Relaxed structures from a DFT study of the asymmetric 43.1° grain boundary (3 -15 5)/(13 -9 3) (Σ37) in CsCl-type RuAl

They can include metastable forms and reference structures, such as a clean host or a free molecule. Learned potentials proposed many of the starting structures, and made any amorphous part.

A form of the boundary (161 Al and 161 Ru atoms), relaxed in r2SCAN:
322
Lattice="9.4332 0 0.0056 -0.9433 15.1813 0.0035 -1.3301 2.4436 30.4647" pbc="T T T"
Al 4.245 7.591 0.009
Ru 6.127 3.001 0.114
Al 7.067 13.635 0.214
Ru -0.472 9.067 0.283
Al 1.429 4.465 0.363
Ru 2.363 15.102 0.477
Al 4.243 10.539 0.57
Ru 6.127 5.932 0.671
Al 8.006 1.36 0.761
Ru -0.463 11.997 0.82
Al 1.436 7.402 0.902
Ru 3.305 2.831 1.03
Al 4.241 13.468 1.136
Ru 6.13 8.889 1.223
Al 8.004 4.295 1.332
Ru -0.468 14.936 1.403
Al 1.435 10.369 1.468
Ru 3.306 5.752 1.579
Al 5.186 1.188 1.696
Al 8.017 7.213 1.846
Ru 6.118 11.828 1.787
Ru 0.472 2.649 1.947
Al 1.423 13.291 2.035
Ru 3.311 8.697 2.115
Al 5.197 4.11 2.255
Al 8.023 10.199 2.396
Ru 6.118 14.75 2.354
Ru 0.485 5.576 2.481
Al 2.358 1.034 2.623
Ru 3.307 11.663 2.706
Al 5.199 7.038 2.77
Ru 7.067 2.47 2.919
Al 8.024 13.11 2.939
Ru 0.487 8.533 2.987
Al 2.34 3.938 3.171
Ru 3.282 14.577 3.308
Al 5.161 10.017 3.356
Ru 7.096 5.407 3.489
Al 8.935 0.885 3.562
Ru 0.475 11.486 3.598
Al 2.338 6.877 3.69
Ru 4.236 2.293 3.842
Al 8.961 3.737 4.045
Ru 7.078 8.362 3.951
Al 5.105 12.957 3.959
Al 2.396 9.861 4.176
Ru 0.459 14.401 4.175
Ru 4.217 5.246 4.373
Al 6.092 0.705 4.52
Al -0.453 6.771 4.522
Ru 7.038 11.317 4.546
Ru 1.393 2.133 4.781
Al 2.303 12.767 4.85
Ru 4.285 8.147 4.892
Al 6.074 3.584 4.984
Al -0.526 9.696 5.009
Ru 7.034 14.213 5.067
Al 3.248 0.477 5.433
Ru 1.311 5.045 5.358
Al 6.079 6.51 5.494
Ru 4.208 11.126 5.584
Al -0.491 12.641 5.635
Ru 1.35 8.157 5.72
Al 3.249 3.408 5.801
Ru 7.976 2.113 5.889
Al 6.168 9.452 5.973
Ru 8.124 4.996 6.186
Al -0.515 15.488 6.155
Al 3.095 6.417 6.329
Ru 4.121 14.129 6.259
Ru 1.285 10.766 6.389
Al 6.007 12.518 6.547
Al 3.244 9.153 6.8
Ru 5.153 1.825 6.913
Al 0.63 3.101 7.015
Al 6.214 15.348 6.988
Al 0.452 6.591 7.196
Ru 8.322 9.075 7.417
Al 2.884 12.271 7.359
Ru 0.954 13.818 7.427
Ru 6.294 4.096 7.56
Ru 2.488 1.368 7.721
Al 7.312 6.752 7.806
Ru 5.37 8.363 8.05
Al -0.327 11.544 7.965
Ru 3.724 3.609 8.187
Ru 7.498 13.453 8.25
Al 4.629 5.972 8.37
Al 6.515 10.672 8.435
Ru -0.104 0.837 8.467
Ru 1.65 4.887 8.576
Ru 2.569 7.49 8.654
Ru 4.717 12.39 8.834
Ru 7.202 2.018 8.861
Al 3.64 10.04 9.107
Al 8.341 4.431 9.153
Al 5.357 14.777 9.205
Al 0.783 9.252 9.257
Ru 1.734 11.648 9.436
Ru 4.439 1.329 9.506
Ru -0.214 6.856 9.463
Al 2.687 14.041 9.461
Al 7.317 8.496 9.94
Al 5.474 3.691 9.971
Ru 6.439 6.052 9.969
Ru 8.331 10.86 10.097
Al -0.131 13.305 10.071
Ru 0.807 15.685 10.069
Al 2.613 2.921 10.376
Ru 3.532 5.321 10.478
Al 4.501 7.731 10.521
Ru 5.51 10.109 10.654
Al 6.468 12.556 10.678
Ru 7.409 14.964 10.692
Al -0.198 2.148 10.862
Ru 0.752 4.585 10.939
Al 1.717 6.973 11.108
Ru 2.601 9.341 11.181
Al 3.599 11.769 11.238
Ru 4.516 14.163 11.347
Al 6.414 1.385 11.414
Ru 7.418 3.763 11.51
Al 8.29 6.184 11.735
Ru -0.185 8.611 11.696
Al 0.782 11.023 11.813
Ru 1.716 13.428 11.834
Al 2.659 15.8 11.989
Ru 4.518 2.995 12.12
Al 5.484 5.392 12.255
Ru 6.399 7.818 12.29
Al 7.368 10.227 12.413
Ru -1.121 12.65 12.418
Al -0.181 15.028 12.526
Ru 1.683 2.234 12.591
Al 2.634 4.639 12.78
Ru 3.595 7.046 12.851
Al 4.521 9.465 12.934
Ru 5.474 11.877 12.994
Al 6.425 14.265 13.086
Ru 8.297 1.472 13.177
Al -0.187 3.868 13.335
Ru 0.762 6.284 13.411
Al 1.693 8.696 13.489
Ru 2.645 11.107 13.561
Al 3.579 13.507 13.653
Ru 4.539 15.906 13.749
Al 6.43 3.119 13.849
Ru 7.364 5.514 13.992
Al 8.304 7.939 14.027
Ru -0.18 10.347 14.13
Al 0.766 12.759 14.169
Ru 1.696 15.15 14.303
Al 3.575 2.353 14.417
Ru 4.534 4.75 14.528
Al 5.477 7.165 14.606
Ru 6.416 9.58 14.698
Al 7.358 11.995 14.743
Ru -1.12 14.394 14.849
Al 0.752 1.607 14.953
Ru 1.698 3.994 15.07
Al 2.646 6.396 15.171
Ru 3.589 8.817 15.241
Al 4.514 11.229 15.303
Ru 5.462 13.631 15.403
Al 6.408 16.018 15.521
Ru 8.28 3.231 15.625
Al -0.198 5.63 15.731
Ru 0.744 8.045 15.776
Al 1.683 10.46 15.868
Ru 2.626 12.875 15.946
Al 3.585 15.272 16.057
Ru 5.464 2.475 16.171
Al 6.394 4.866 16.305
Ru 7.34 7.278 16.344
Al -1.144 9.686 16.447
Ru -0.204 12.111 16.482
Al 0.73 14.506 16.625
Ru 2.62 1.718 16.725
Al 3.581 4.117 16.821
Ru 4.514 6.518 16.913
Al 5.467 8.929 16.984
Ru 6.398 11.341 17.062
Al 7.347 13.757 17.139
Ru -1.137 16.153 17.297
Al 0.735 3.36 17.388
Ru 1.686 5.748 17.48
Al 2.639 8.16 17.54
Ru 3.565 10.579 17.623
Al 4.526 12.986 17.693
Al 7.341 2.597 17.948
Ru 5.477 15.391 17.883
Ru 8.28 4.975 18.056
Al -0.208 7.398 18.061
Ru 0.761 9.807 18.184
Al 1.676 12.233 18.219
Ru 2.642 14.63 18.353
Al 4.501 1.825 18.485
Ru 5.444 4.197 18.64
Al 6.378 6.601 18.661
Al -1.13 11.441 18.739
Ru 7.345 9.014 18.777
Ru -0.258 13.862 18.964
Ru 2.644 3.461 19.127
Al 0.746 16.24 19.06
Al 3.561 5.856 19.236
Ru 4.558 8.284 19.293
Al 5.442 10.652 19.366
Ru 6.408 13.039 19.535
Al 7.358 15.477 19.612
Ru -0.25 2.661 19.782
Al 0.692 5.069 19.796
Ru 1.65 7.516 19.82
Al 2.659 9.894 19.953
Ru 3.628 12.304 19.996
Al 4.547 14.704 20.098
Ru 6.353 1.94 20.404
Al 7.291 4.32 20.403
Ru -1.171 6.765 20.377
Al -0.158 9.129 20.534
Ru 0.721 11.573 20.505
Al 1.686 13.934 20.503
Al 4.473 3.584 21.012
Ru 5.426 5.977 21.038
Ru 7.374 10.769 21.01
Ru 2.721 16.296 20.968
Al 6.376 8.373 21.217
Al 1.803 2.848 21.268
Al -1.181 13.194 21.321
Al 3.52 7.585 21.367
Ru 2.442 5.235 21.64
Ru -0.043 15.607 21.612
Ru 4.591 10.135 21.82
Ru 5.509 12.738 21.897
Al 0.645 6.953 22.038
Ru 7.264 16.788 22.007
Al 2.531 11.653 22.104
Ru -0.338 4.172 22.224
Ru 3.436 14.016 22.287
Ru 1.79 9.262 22.424
Al 7.487 6.081 22.508
Al -0.152 10.873 22.668
Ru 4.671 16.257 22.752
Ru 0.865 13.528 22.913
Ru 6.206 3.807 23.046
Al 4.276 5.354 23.115
Ru -1.163 8.549 23.056
Al 6.708 11.034 23.278
Al 0.946 2.277 23.486
Al 6.53 14.524 23.459
Ru 2.007 15.8 23.561
Al 3.915 8.472 23.673
Al 1.153 5.107 23.927
Ru 5.875 6.859 24.085
Al 4.065 11.207 24.145
Ru 3.039 3.496 24.214
Al 7.675 2.137 24.318
Ru -0.965 12.629 24.287
Al 0.992 8.172 24.501
Ru -0.817 15.512 24.585
Al 3.911 14.217 24.673
Al 7.65 4.984 24.839
Ru 5.81 9.468 24.754
Ru 2.952 6.499 24.89
Al 1.081 11.115 24.98
Al 3.912 17.148 25.041
Ru 5.849 12.58 25.116
Ru 0.126 3.412 25.407
Al 7.686 7.929 25.465
Al 1.086 14.041 25.489
Al 4.857 4.858 25.624
Ru 2.874 9.478 25.582
Ru 5.766 15.492 25.693
Ru 0.122 6.308 25.928
Al 7.613 10.854 25.952
Al 1.068 16.92 25.953
Ru 2.943 12.379 26.1
Ru 6.701 3.224 26.299
Al 4.764 7.764 26.298
Al -1.801 13.888 26.428
Al 2.055 4.668 26.515
Ru 0.082 9.263 26.523
Ru 2.923 15.332 26.631
Al 4.822 10.748 26.784
Ru 6.685 6.139 26.876
Al -1.775 16.74 26.912
Ru 0.064 12.218 26.984
Al 1.999 7.608 27.118
Ru 3.878 3.047 27.166
Al 4.82 13.687 27.303
Al -0.864 4.515 27.535
Ru 6.673 9.092 27.487
Ru 0.093 15.155 27.554
Al 1.96 10.587 27.704
Ru 3.853 5.962 27.768
Al 4.802 16.591 27.851
Ru 6.674 12.048 27.992
Ru 1.042 2.875 28.119
Al -0.864 7.426 28.078
Al 1.963 13.515 28.219
Al 5.737 4.334 28.439
Ru 3.848 8.928 28.358
Ru 6.687 14.976 28.526
Al -0.857 10.412 28.628
Ru 1.041 5.797 28.687
Al 1.974 16.437 28.778
Ru 3.853 11.873 28.895
Al 5.725 7.256 29.006
Ru 7.628 2.689 29.071
Al -0.844 13.33 29.142
Al 2.919 4.157 29.338
Ru 1.03 8.736 29.251
Ru 3.855 14.794 29.444
Al 5.724 10.223 29.572
Ru 7.623 5.628 29.654
Al -0.846 16.265 29.713
Ru 1.033 11.693 29.803
Al 2.917 7.086 29.904
Ru 4.797 2.522 29.997
Al 5.731 13.16 30.111
Ru 7.631 8.558 30.191
Al 0.093 3.99 30.259
Ru 1.033 14.624 30.359
